Relaxed crystal structures

GdRu2Sb (Fm-3m), relaxed in r2SCAN:
{"group": "Fm-3m", "cell": {"a": 6.581}, "sites": [["Gd", "4a", 0, 0, 0], ["Sb", "4b", 0.5, 0.5, 0.5], ["Ru", "8c", 0.25, 0.25, 0.25]]}

GdRuBe2B2 (Pbam), relaxed in r2SCAN:
{"group": "Pbam", "cell": {"a": 6.488, "b": 12.719, "c": 3.292}, "sites": [["Gd", "4g", 0.1328, 0.1529, 0], ["Ru", "4g", 0.1455, 0.4139, 0], ["Be", "4h", 0.2982, 0.3112, 0.5], ["B", "4h", 0.3799, 0.4714, 0.5], ["Be", "4h", 0.3834, 0.0497, 0.5], ["B", "4h", 0.4902, 0.1895, 0.5]]}

GdZr2Ni2RuSb3 (P3m1), relaxed in r2SCAN:
{"group": "P3m1", "cell": {"a": 4.437, "c": 10.838}, "sites": [["Gd", "1a", 0, 0, 0], ["Zr", "1c", "2/3", "1/3", 0.3377], ["Zr", "1b", "1/3", "2/3", 0.6682], ["Ni", "1a", 0, 0, 0.2598], ["Ru", "1c", "2/3", "1/3", 0.5793], ["Ni", "1b", "1/3", "2/3", 0.912], ["Sb", "1a", 0, 0, 0.503], ["Sb", "1c", "2/3", "1/3", 0.8298], ["Sb", "1b", "1/3", "2/3", 0.1749]]}

GdScRuB6 (Pbam), relaxed in r2SCAN:
{"group": "Pbam", "cell": {"a": 8.98, "b": 11.367, "c": 3.573}, "sites": [["Gd", "4g", 0.8208, 0.0855, 0], ["Sc", "4g", 0.4453, 0.1262, 0], ["Ru", "4g", 0.1408, 0.1821, 0], ["B", "4h", 0.0559, 0.0686, 0.5], ["B", "4h", 0.2531, 0.0823, 0.5], ["B", "4h", 0.2936, 0.2346, 0.5], ["B", "4h", 0.1293, 0.3172, 0.5], ["B", "4h", 0.4832, 0.285, 0.5], ["B", "4h", 0.0997, 0.4733, 0.5]]}

GdMgRuB6 (Pbam), relaxed in r2SCAN:
{"group": "Pbam", "cell": {"a": 8.907, "b": 11.296, "c": 3.57}, "sites": [["Gd", "4g", 0.8225, 0.0853, 0], ["Mg", "4g", 0.4433, 0.1305, 0], ["Ru", "4g", 0.1416, 0.1828, 0], ["B", "4h", 0.0566, 0.0691, 0.5], ["B", "4h", 0.2554, 0.0834, 0.5], ["B", "4h", 0.2934, 0.237, 0.5], ["B", "4h", 0.1274, 0.3177, 0.5], ["B", "4h", 0.4819, 0.2865, 0.5], ["B", "4h", 0.0918, 0.4752, 0.5]]}

GdRuZnB6 (Pbam), relaxed in r2SCAN:
{"group": "Pbam", "cell": {"a": 8.833, "b": 11.249, "c": 3.569}, "sites": [["Gd", "4g", 0.8219, 0.0851, 0], ["Zn", "4g", 0.4447, 0.1255, 0], ["Ru", "4g", 0.1421, 0.1841, 0], ["B", "4h", 0.0568, 0.069, 0.5], ["B", "4h", 0.2562, 0.084, 0.5], ["B", "4h", 0.293, 0.2386, 0.5], ["B", "4h", 0.1261, 0.3185, 0.5], ["B", "4h", 0.4808, 0.2874, 0.5], ["B", "4h", 0.0919, 0.4755, 0.5]]}

GdMgRuB6 (Pmma), relaxed in r2SCAN:
{"group": "Pmma", "cell": {"a": 6.031, "b": 3.553, "c": 8.375}, "sites": [["Mg", "2a", 0, 0, 0], ["Ru", "2e", 0.25, 0, 0.2778], ["Gd", "2e", 0.25, 0, 0.6351], ["B", "2f", 0.25, 0.5, 0.0919], ["B", "2f", 0.25, 0.5, 0.8819], ["B", "4j", 0.0133, 0.5, 0.2107], ["B", "4j", 0.096, 0.5, 0.414]]}

GdMgRuB6 (P2/m), relaxed in r2SCAN:
{"group": "P2/m", "cell": {"a": 5.788, "b": 3.581, "c": 8.93, "beta": 98.61}, "sites": [["Gd", "2m", 0.176, 0, 0.2004], ["Mg", "2m", 0.7313, 0, 0.423], ["Ru", "2m", 0.3301, 0, 0.8806], ["B", "2n", 0.1252, 0.5, 0.9573], ["B", "2n", 0.4015, 0.5, 0.0606], ["B", "2n", 0.8472, 0.5, 0.2444], ["B", "2n", 0.5276, 0.5, 0.2487], ["B", "2n", 0.0666, 0.5, 0.416], ["B", "2n", 0.3958, 0.5, 0.4164]]}
